Relaxed structures: P-6c2 BaTiSi3O9(0001) on P63mc GaN(0001)A

2 cells of BaTiSi3O9(0001) on 8 of GaN(0001)A, with [1-210] along [11-20]; the film is strained by −4.0% and −4.0% in the plane and +3.4% along its normal. The learned potential PET-MAD placed the film on the substrate, for up to three pairs of terminations. DFT then relaxed up to 6 Å on each side of the interface, with the rest of the substrate held and the rest of the film rigid, and the same atoms of each slab alone.

The interface (8 Ba, 72 Ga, 72 N, 72 O, 24 Si and 8 Ti atoms), relaxed in r2SCAN+rVV10:
256
Lattice="6.3647 0 0 0 11.0241 0 0 0 57.6" pbc="T T F"
N 1.593 0.886 7.173
N 3.21 3.69 7.173
N 6.339 3.689 7.175
N 4.775 6.398 7.173
N 0.028 9.202 7.173
N 3.156 9.201 7.175
Ga 4.775 4.594 7.718
Ga 1.593 10.106 7.718
Ga 0.217 1.96 7.78
Ga 2.969 1.961 7.779
Ga 1.592 4.343 7.78
Ga 3.4 7.472 7.78
Ga 6.151 7.473 7.779
Ga 4.775 9.855 7.78
N 3.195 1.831 9.713
N 6.354 1.831 9.714
N 1.592 4.606 9.713
N 4.775 4.594 9.737
N 0.013 7.343 9.713
N 3.171 7.343 9.714
N 1.593 10.106 9.737
N 4.775 10.118 9.713
Ga 1.593 0.893 10.348
Ga 4.774 0.918 10.346
Ga 3.207 3.688 10.348
Ga 6.343 3.688 10.347
Ga 1.592 6.43 10.346
Ga 4.775 6.405 10.348
Ga 0.024 9.2 10.348
Ga 3.161 9.2 10.347
N 1.591 0.919 12.296
N 4.774 0.919 12.296
N 0 3.675 12.296
N 3.182 3.675 12.296
N 1.591 6.431 12.296
N 4.774 6.431 12.296
N 0 9.187 12.296
N 3.182 9.187 12.296
Ga 0 1.837 12.935
Ga 3.182 1.837 12.935
Ga 1.591 4.593 12.935
Ga 4.774 4.593 12.935
Ga 0 7.349 12.935
Ga 3.182 7.349 12.935
Ga 1.591 10.105 12.935
Ga 4.774 10.105 12.935
N 0 1.837 14.888
N 3.182 1.837 14.888
N 1.591 4.593 14.888
N 4.774 4.593 14.888
N 0 7.349 14.888
N 3.182 7.349 14.888
N 1.591 10.105 14.888
N 4.774 10.105 14.888
Ga 1.591 0.919 15.527
Ga 4.774 0.919 15.527
Ga 0 3.675 15.527
Ga 3.182 3.675 15.527
Ga 1.591 6.431 15.527
Ga 4.774 6.431 15.527
Ga 0 9.187 15.527
Ga 3.182 9.187 15.527
N 1.591 0.919 17.479
N 4.774 0.919 17.479
N 0 3.675 17.479
N 3.182 3.675 17.479
N 1.591 6.431 17.479
N 4.774 6.431 17.479
N 0 9.187 17.479
N 3.182 9.187 17.479
Ga 0 1.837 18.118
Ga 3.182 1.837 18.118
Ga 1.591 4.593 18.118
Ga 4.774 4.593 18.118
Ga 0 7.349 18.118
Ga 3.182 7.349 18.118
Ga 1.591 10.105 18.118
Ga 4.774 10.105 18.118
N 0 1.837 20.07
N 3.182 1.837 20.07
N 1.591 4.593 20.07
N 4.774 4.593 20.07
N 0 7.349 20.07
N 3.182 7.349 20.07
N 1.591 10.105 20.07
N 4.774 10.105 20.07
Ga 1.591 0.919 20.71
Ga 4.774 0.919 20.71
Ga 0 3.675 20.71
Ga 3.182 3.675 20.71
Ga 1.591 6.431 20.71
Ga 4.774 6.431 20.71
Ga 0 9.187 20.71
Ga 3.182 9.187 20.71
N 1.591 0.919 22.662
N 4.774 0.919 22.662
N 0 3.675 22.662
N 3.182 3.675 22.662
N 1.591 6.431 22.662
N 4.774 6.431 22.662
N 0 9.187 22.662
N 3.182 9.187 22.662
Ga 0 1.837 23.301
Ga 3.182 1.837 23.301
Ga 1.591 4.593 23.301
Ga 4.774 4.593 23.301
Ga 0 7.349 23.301
Ga 3.182 7.349 23.301
Ga 1.591 10.105 23.301
Ga 4.774 10.105 23.301
N 1.597 4.574 25.236
N 3.189 7.336 25.234
N 4.77 10.094 25.196
N 0.024 1.829 25.26
N 3.167 1.837 25.27
N 4.777 4.628 25.26
N 6.363 7.353 25.259
N 1.578 10.143 25.255
Ga 4.779 0.9 25.828
Ga 1.598 6.412 25.85
Ga 3.173 9.187 25.811
Ga 3.205 3.683 25.901
Ga 6.353 3.673 25.883
Ga 6.354 9.206 25.86
Ga 1.596 0.927 26.01
Ga 4.772 6.462 25.971
N 4.793 0.837 27.711
N 3.172 9.193 27.691
N 3.233 3.701 27.847
N 6.348 3.671 27.804
N 1.611 6.371 27.779
N 6.328 9.238 27.795
N 4.781 6.534 27.995
N 1.614 0.923 28.189
Ga 1.592 4.542 28.365
Ga 0.146 7.433 28.435
Ga 4.707 10.085 28.381
Ga 3.389 1.88 28.544
Ga 3.064 7.45 28.521
Ga 1.615 9.952 28.536
Ga 6.215 1.871 28.575
Ga 4.818 4.615 28.585
N 1.679 8.31 29.772
N 4.818 2.283 29.883
O 1.418 4.403 30.176
O 4.198 9.956 30.191
O 4.95 5.041 30.378
O 1.364 1.981 31.294
O 4.374 7.475 31.256
Si 1.11 8.119 31.359
Si 4.694 9.085 31.437
Si 4.493 2.561 31.477
Si 1.714 3.644 31.502
Si 5.284 6.11 31.494
O 0.455 6.634 31.476
O 6.307 9.247 31.563
O 3.284 3.589 31.87
Si 2.258 0.902 32.026
O 3.8 1.095 32.042
O 5.51 2.686 32.715
O 2.001 8.192 32.728
O 1.082 4.224 32.855
O 4.152 9.607 32.875
O 1.627 10.861 32.933
O 5.019 5.5 32.978
Ti 5.866 4.075 33.969
Ba 2.667 5.851 34.018
Ti 2.633 9.424 33.997
Ba 5.717 0.358 34.113
O 0.177 2.646 35.147
O 4.296 4.056 35.136
O 1.075 9.574 35.137
O 0.352 5.295 35.181
O 3.325 8.129 35.162
O 3.437 10.8 35.152
Si 3.153 0.539 36.53
O 1.61 1.044 36.528
O 4.145 1.833 36.527
Si 0.976 2.545 36.53
Si 3.8 3.421 36.531
O 2.183 3.633 36.53
Si 6.336 6.051 36.53
O 4.792 6.556 36.528
O 0.963 7.345 36.527
Si 4.158 8.057 36.53
Si 0.617 8.933 36.531
O 5.365 9.145 36.53
O 0.16 2.625 37.908
O 4.278 4.088 37.908
O 0.31 5.303 37.909
O 3.342 8.137 37.908
O 1.096 9.6 37.908
O 3.492 10.815 37.909
Ba 5.826 0.33 39.064
Ti 5.826 4.008 39.06
Ba 2.643 5.842 39.064
Ti 2.644 9.52 39.06
O 5.126 2.628 40.211
O 1.009 4.088 40.211
O 4.979 5.303 40.214
O 1.943 8.14 40.211
O 4.191 9.6 40.211
O 1.797 10.815 40.214
Si 2.132 0.541 41.591
O 3.677 1.044 41.589
O 1.14 1.834 41.59
Si 4.311 2.545 41.59
Si 1.486 3.423 41.591
O 3.103 3.632 41.593
Si 5.315 6.053 41.591
O 0.495 6.556 41.589
O 4.322 7.346 41.59
Si 1.129 8.057 41.59
Si 4.668 8.935 41.591
O 6.286 9.144 41.593
O 5.127 2.628 42.968
O 1.008 4.092 42.968
O 4.978 5.304 42.97
O 1.945 8.14 42.968
O 4.19 9.604 42.968
O 1.796 10.816 42.97
Ba 5.826 0.329 44.125
Ti 5.825 4.007 44.121
Ba 2.643 5.841 44.125
Ti 2.643 9.519 44.121
O 3.54 8.022 45.003
O 0.177 2.574 45.221
O 4.265 4.169 45.28
O 3.61 10.71 45.342
O 0.235 5.289 45.397
O 1.275 9.582 45.398
O 4.171 1.896 46.478
Si 4.18 8.18 46.46
O 5.461 9.149 46.453
O 1.739 0.958 46.603
Si 1.019 2.395 46.564
Si 3.727 3.438 46.592
O 2.114 3.593 46.6
Si 3.32 0.518 46.687
O 0.971 7.337 46.744
Si 6.296 6.096 46.753
Si 0.684 8.959 46.765
O 4.761 6.656 46.865
O 3.103 8.519 47.56
O 0.163 2.405 47.94
O 4.133 4.075 48.034
O 3.748 11.012 48.141
O 0.297 5.39 48.2
O 0.847 9.6 48.237
Ti 5.799 3.835 48.828
Ba 2.782 6.459 48.97
Ti 2.533 9.849 49.187
Ba 5.914 0.451 49.785
O 3.078 8.525 50.212
O 1.846 0.033 50.261
O 5.721 3.365 50.425

The strained slab of P-6c2 BaTiSi3O9(0001) alone (8 Ba, 72 O, 24 Si and 8 Ti atoms), relaxed in r2SCAN+rVV10:
112
Lattice="6.3647 0 0 0 11.0241 0 0 0 33.6" pbc="T T F"
O 5.957 2.913 6.904
O 4.5 4.851 6.995
O 3.309 10.027 7.047
O 2.589 3.412 7.13
O 1.392 1.178 7.326
O 0.274 6.682 7.271
Si 1.103 2.821 7.533
Si 4.317 3.178 7.497
O 4.145 7.429 7.463
O 6.015 9.259 7.457
O 4.058 1.417 7.631
Si 5.113 6.096 7.741
Si 2.78 0.439 7.776
Si 4.354 9.014 7.789
Si 0.647 8.092 7.91
O 1.749 8.218 8.984
O 4.516 3.324 9.14
O 0.866 3.449 9.061
O 5.307 5.84 9.32
O 2.277 10.987 9.252
O 4.364 9.335 9.353
Ba 5.958 0.534 9.898
Ba 2.644 5.601 10.067
Ti 5.811 4.07 10.265
Ti 2.724 9.56 10.429
O 0.108 2.632 11.444
O 0.397 5.292 11.44
O 3.283 8.071 11.448
O 1.103 9.658 11.411
O 4.321 4.197 11.494
O 3.618 10.771 11.488
Si 3.166 0.552 12.799
O 1.622 1.057 12.797
O 4.158 1.846 12.797
Si 0.988 2.558 12.799
Si 3.812 3.434 12.8
O 2.195 3.646 12.8
Si 6.348 6.064 12.799
O 4.805 6.569 12.797
O 0.976 7.358 12.797
Si 4.17 8.07 12.799
Si 0.63 8.946 12.8
O 5.378 9.158 12.8
O 0.172 2.638 14.177
O 4.291 4.101 14.178
O 0.322 5.316 14.178
O 3.354 8.15 14.177
O 1.108 9.613 14.178
O 3.505 10.829 14.178
Ba 5.838 0.343 15.334
Ti 5.839 4.021 15.33
Ba 2.656 5.855 15.334
Ti 2.656 9.533 15.33
O 5.138 2.641 16.481
O 1.021 4.101 16.481
O 4.992 5.316 16.483
O 1.956 8.153 16.481
O 4.204 9.613 16.481
O 1.81 10.828 16.483
Si 2.145 0.554 17.861
O 3.69 1.057 17.859
O 1.152 1.847 17.86
Si 4.324 2.558 17.86
Si 1.499 3.436 17.861
O 3.116 3.645 17.862
Si 5.327 6.066 17.861
O 0.507 6.569 17.859
O 4.335 7.359 17.86
Si 1.141 8.07 17.86
Si 4.681 8.948 17.861
O 6.298 9.157 17.862
O 5.14 2.641 19.237
O 1.021 4.105 19.238
O 4.991 5.318 19.239
O 1.958 8.153 19.237
O 4.203 9.617 19.238
O 1.808 10.83 19.239
Ba 5.838 0.342 20.394
Ti 5.838 4.02 20.391
Ba 2.656 5.854 20.394
Ti 2.655 9.532 20.391
O 3.553 8.035 21.273
O 0.189 2.587 21.49
O 4.278 4.182 21.55
O 3.623 10.724 21.612
O 0.248 5.302 21.666
O 1.288 9.595 21.668
O 4.183 1.909 22.748
Si 4.193 8.193 22.729
O 5.474 9.162 22.722
Si 1.032 2.408 22.833
O 1.752 0.971 22.872
Si 3.739 3.451 22.862
O 2.126 3.606 22.87
Si 3.332 0.531 22.956
Si 6.308 6.109 23.022
O 0.984 7.35 23.013
Si 0.696 8.972 23.035
O 4.773 6.669 23.134
O 3.115 8.533 23.83
O 0.175 2.418 24.21
O 4.146 4.088 24.304
O 3.761 0.001 24.41
O 0.31 5.403 24.47
O 0.859 9.613 24.506
Ti 5.812 3.848 25.098
Ba 2.795 6.472 25.24
Ti 2.546 9.862 25.456
Ba 5.926 0.464 26.055
O 1.859 0.046 26.531
O 3.091 8.538 26.482
O 5.734 3.378 26.694

The interface (8 Ba, 72 Ga, 72 N, 72 O, 24 Si and 8 Ti atoms), relaxed in r2SCAN+rVV10:
256
Lattice="6.3647 0 0 0 11.0241 0 0 0 56" pbc="T T F"
N 1.593 0.886 6.625
N 3.21 3.69 6.625
N 6.339 3.689 6.627
N 4.775 6.398 6.625
N 0.028 9.202 6.625
N 3.156 9.201 6.627
Ga 0.217 1.96 7.232
Ga 2.969 1.961 7.231
Ga 1.592 4.343 7.232
Ga 4.775 4.594 7.17
Ga 3.4 7.472 7.232
Ga 6.151 7.473 7.231
Ga 4.775 9.855 7.232
Ga 1.593 10.106 7.17
N 3.195 1.831 9.165
N 6.354 1.831 9.165
N 1.592 4.606 9.164
N 4.775 4.594 9.189
N 0.013 7.343 9.165
N 3.171 7.343 9.165
N 1.593 10.106 9.189
N 4.775 10.118 9.164
Ga 1.593 0.893 9.8
Ga 4.774 0.918 9.798
Ga 3.207 3.688 9.799
Ga 6.343 3.688 9.799
Ga 1.592 6.43 9.798
Ga 4.775 6.405 9.8
Ga 0.024 9.2 9.799
Ga 3.161 9.2 9.799
N 1.591 0.919 11.748
N 4.774 0.919 11.748
N 0 3.675 11.748
N 3.182 3.675 11.748
N 1.591 6.431 11.748
N 4.774 6.431 11.748
N 0 9.187 11.748
N 3.182 9.187 11.748
Ga 0 1.837 12.387
Ga 3.182 1.837 12.387
Ga 1.591 4.593 12.387
Ga 4.774 4.593 12.387
Ga 0 7.349 12.387
Ga 3.182 7.349 12.387
Ga 1.591 10.105 12.387
Ga 4.774 10.105 12.387
N 0 1.837 14.339
N 3.182 1.837 14.339
N 1.591 4.593 14.339
N 4.774 4.593 14.339
N 0 7.349 14.339
N 3.182 7.349 14.339
N 1.591 10.105 14.339
N 4.774 10.105 14.339
Ga 1.591 0.919 14.979
Ga 4.774 0.919 14.979
Ga 0 3.675 14.979
Ga 3.182 3.675 14.979
Ga 1.591 6.431 14.979
Ga 4.774 6.431 14.979
Ga 0 9.187 14.979
Ga 3.182 9.187 14.979
N 1.591 0.919 16.931
N 4.774 0.919 16.931
N 0 3.675 16.931
N 3.182 3.675 16.931
N 1.591 6.431 16.931
N 4.774 6.431 16.931
N 0 9.187 16.931
N 3.182 9.187 16.931
Ga 0 1.837 17.57
Ga 3.182 1.837 17.57
Ga 1.591 4.593 17.57
Ga 4.774 4.593 17.57
Ga 0 7.349 17.57
Ga 3.182 7.349 17.57
Ga 1.591 10.105 17.57
Ga 4.774 10.105 17.57
N 0 1.837 19.522
N 3.182 1.837 19.522
N 1.591 4.593 19.522
N 4.774 4.593 19.522
N 0 7.349 19.522
N 3.182 7.349 19.522
N 1.591 10.105 19.522
N 4.774 10.105 19.522
Ga 1.591 0.919 20.161
Ga 4.774 0.919 20.161
Ga 0 3.675 20.161
Ga 3.182 3.675 20.161
Ga 1.591 6.431 20.161
Ga 4.774 6.431 20.161
Ga 0 9.187 20.161
Ga 3.182 9.187 20.161
N 1.591 0.919 22.114
N 4.774 0.919 22.114
N 0 3.675 22.114
N 3.182 3.675 22.114
N 1.591 6.431 22.114
N 4.774 6.431 22.114
N 0 9.187 22.114
N 3.182 9.187 22.114
Ga 0 1.837 22.753
Ga 3.182 1.837 22.753
Ga 1.591 4.593 22.753
Ga 4.774 4.593 22.753
Ga 0 7.349 22.753
Ga 3.182 7.349 22.753
Ga 1.591 10.105 22.753
Ga 4.774 10.105 22.753
N 0.001 1.827 24.68
N 3.156 1.877 24.683
N 1.612 4.576 24.699
N 4.82 4.585 24.727
N 3.186 7.348 24.7
N 6.332 7.362 24.667
N 4.753 10.096 24.694
N 1.621 10.096 24.754
Ga 1.589 0.95 25.33
Ga 4.745 0.936 25.262
Ga 1.562 6.43 25.273
Ga 6.343 9.182 25.302
Ga 0.05 3.638 25.402
Ga 3.218 3.71 25.399
Ga 4.769 6.426 25.367
Ga 3.222 9.141 25.398
N 4.673 0.943 27.126
N 1.475 6.464 27.133
N 6.342 9.228 27.247
N 1.587 0.918 27.314
N 4.752 6.459 27.309
N 0.14 3.534 27.375
N 3.29 3.749 27.372
N 3.242 9.113 27.576
Ga 1.617 10.082 27.607
Ga 3.186 1.895 27.892
Ga 6.338 7.39 27.912
Ga 6.26 1.636 28.016
Ga 5.003 4.641 27.953
Ga 1.662 4.708 28.038
Ga 4.868 10.255 28.013
Ga 3.062 7.083 28.083
N 5.686 0.295 29.493
N 2.447 5.826 29.487
O 5.975 4.999 29.557
O 3.309 1.837 29.726
O 0.257 7.679 29.702
Ti 0.83 6.1 30.612
Ti 4.365 0.8 30.825
Ba 3.995 4.383 31.182
Ba 0.91 9.727 31.208
O 5.059 2.075 31.925
O 1.595 4.728 31.915
O 1.675 7.384 31.941
O 2.696 0.522 31.97
O 5.738 6.049 32.007
O 4.914 10.309 31.965
O 0.542 0.936 33.335
Si 2.173 1.178 33.329
O 2.459 2.784 33.342
Si 2.433 7.501 33.336
O 3.039 9.035 33.332
Si 4.573 9.562 33.348
Si 5.726 2.043 33.403
Si 1.429 4.074 33.352
O 3.667 6.447 33.403
Si 5.289 6.695 33.376
O 5.605 8.294 33.354
O 6.276 3.549 33.572
O 2.579 0.504 34.732
O 4.786 1.911 34.678
O 1.836 4.844 34.701
O 1.612 7.48 34.717
O 4.95 10.299 34.721
O 5.754 6.029 34.762
Ti 4.127 0.572 35.88
Ba 4.126 4.25 35.884
Ti 0.944 6.084 35.88
Ba 0.944 9.762 35.884
O 5.674 0.492 37.031
O 3.426 1.951 37.031
O 0.098 4.789 37.033
O 2.492 6.004 37.031
O 0.244 7.463 37.031
O 3.28 10.301 37.033
O 1.404 0.948 38.412
Si 6.151 1.157 38.411
Si 2.612 2.035 38.409
O 5.805 2.746 38.41
O 1.978 3.536 38.409
Si 0.433 4.039 38.411
O 4.586 6.46 38.412
Si 2.969 6.669 38.411
Si 5.794 7.547 38.409
O 2.623 8.258 38.41
O 5.16 9.048 38.409
Si 3.615 9.551 38.411
O 5.673 0.488 39.788
O 3.428 1.952 39.787
O 0.096 4.787 39.789
O 2.491 6 39.788
O 0.245 7.464 39.787
O 3.279 10.299 39.789
Ti 4.126 0.573 40.941
Ba 4.126 4.251 40.944
Ti 0.944 6.085 40.941
Ba 0.944 9.763 40.944
O 2.579 0.492 42.092
O 4.825 1.953 42.092
O 1.793 4.795 42.095
O 5.761 6.005 42.092
O 1.642 7.465 42.092
O 4.975 10.307 42.095
O 0.483 0.947 43.471
Si 2.1 1.159 43.471
Si 5.641 2.035 43.47
O 2.446 2.747 43.468
O 6.275 3.536 43.468
Si 1.454 4.041 43.47
O 3.666 6.459 43.471
Si 5.282 6.671 43.471
Si 2.458 7.547 43.47
O 5.628 8.259 43.468
O 3.093 9.048 43.468
Si 4.636 9.553 43.47
O 2.611 0.393 44.775
O 4.752 1.966 44.824
O 1.912 4.848 44.776
O 1.567 7.547 44.816
O 5.052 10.325 44.83
O 5.752 5.964 44.862
Ti 1.015 6.05 45.836
Ti 4.102 0.526 46.003
Ba 0.929 10.014 46.194
Ba 4.24 4.05 46.389
O 2.655 6.287 46.916
O 0.578 4.629 47.013
O 3.598 9.765 46.956
O 2.819 1.28 47.133
O 5.525 1.132 47.208
O 0.041 7.395 47.296
Si 5.302 7.521 48.365
Si 1.071 4.155 48.494
Si 2.638 6.606 48.479
Si 3.404 9.52 48.534
Si 5.762 1.766 48.734
O 2.351 3.181 48.653
Si 2.617 1.414 48.781
O 4.301 6.355 48.822
O 2.432 8.187 48.825
O 6.046 3.415 48.936
O 4.931 8.926 49.017
O 0.882 1.178 49.144
O 1.592 5.598 49.219
O 2.791 10.764 49.276
O 4.257 1.678 49.374

The strained slab of P-6c2 BaTiSi3O9(0001) alone (8 Ba, 72 O, 24 Si and 8 Ti atoms), relaxed in r2SCAN+rVV10:
112
Lattice="6.3647 0 0 0 11.0241 0 0 0 33.6" pbc="T T F"
O 4.022 1.236 6.901
O 0.182 4.504 7.093
O 1.37 7.064 7.124
Ba 4.216 4.104 7.52
Ti 0.842 5.738 8.147
Ba 1.069 9.146 8.355
Ti 4.106 0.745 8.493
O 5.51 5.987 9.087
O 4.977 10.215 9.132
O 2.076 4.592 9.2
O 2.447 0.485 9.302
O 4.817 2.18 9.391
O 1.396 7.077 9.777
O 3.067 8.942 10.457
Si 1.637 4.052 10.645
Si 5.353 6.635 10.557
O 5.638 8.258 10.569
Si 4.603 9.503 10.572
O 0.416 0.987 10.715
Si 2.03 1.131 10.738
O 0.054 3.62 10.716
Si 5.688 2.187 10.76
O 2.479 2.671 10.849
O 3.765 6.451 10.875
Si 2.484 7.42 10.866
O 5.947 6.014 11.923
O 4.909 10.307 11.93
O 1.919 4.881 11.994
O 2.565 0.405 12.054
O 4.85 2.006 12.108
O 1.85 7.573 12.328
Ti 4.134 0.568 13.205
Ba 4.133 4.246 13.21
Ti 0.951 6.08 13.205
Ba 0.951 9.758 13.21
O 5.681 0.488 14.357
O 3.433 1.948 14.356
O 0.104 4.785 14.359
O 2.498 6 14.357
O 0.251 7.46 14.356
O 3.287 10.297 14.359
O 1.411 0.944 15.738
Si 6.158 1.153 15.736
Si 2.619 2.031 15.735
O 5.812 2.742 15.735
O 1.985 3.532 15.735
Si 0.44 4.035 15.737
O 4.593 6.456 15.738
Si 2.976 6.665 15.736
Si 5.801 7.543 15.735
O 2.63 8.254 15.735
O 5.167 9.044 15.735
Si 3.622 9.547 15.737
O 5.68 0.484 17.114
O 3.435 1.948 17.113
O 0.103 4.784 17.115
O 2.498 5.996 17.114
O 0.252 7.46 17.113
O 3.285 10.296 17.115
Ti 4.133 0.569 18.266
Ba 4.133 4.247 18.27
Ti 0.95 6.081 18.266
Ba 0.951 9.759 18.27
O 2.586 0.489 19.418
O 4.832 1.949 19.418
O 1.8 4.791 19.421
O 5.768 6.001 19.418
O 1.649 7.461 19.418
O 4.982 10.303 19.421
O 0.49 0.943 20.796
Si 2.107 1.155 20.797
Si 5.648 2.031 20.796
O 2.453 2.743 20.793
O 6.282 3.532 20.794
Si 1.461 4.037 20.796
O 3.673 6.455 20.796
Si 5.289 6.668 20.797
Si 2.465 7.543 20.796
O 5.635 8.255 20.793
O 3.1 9.044 20.794
Si 4.643 9.549 20.796
O 2.618 0.389 22.101
O 4.759 1.962 22.15
O 1.919 4.844 22.102
O 1.574 7.543 22.142
O 5.759 5.96 22.188
O 5.059 10.322 22.155
Ti 1.022 6.046 23.162
Ti 4.109 0.522 23.329
Ba 0.936 10.01 23.52
Ba 4.247 4.046 23.715
O 2.662 6.284 24.242
O 0.585 4.625 24.339
O 3.605 9.761 24.282
O 5.532 1.128 24.534
O 2.826 1.276 24.459
O 0.048 7.391 24.621
Si 5.309 7.517 25.691
Si 1.078 4.151 25.82
Si 2.645 6.602 25.805
Si 3.411 9.516 25.86
O 2.358 3.177 25.979
Si 2.624 1.41 26.107
Si 5.769 1.763 26.06
O 4.308 6.351 26.148
O 2.439 8.183 26.151
O 6.053 3.411 26.262
O 4.938 8.922 26.343
O 0.889 1.174 26.47
O 1.599 5.594 26.545
O 2.798 10.76 26.602
O 4.264 1.674 26.7
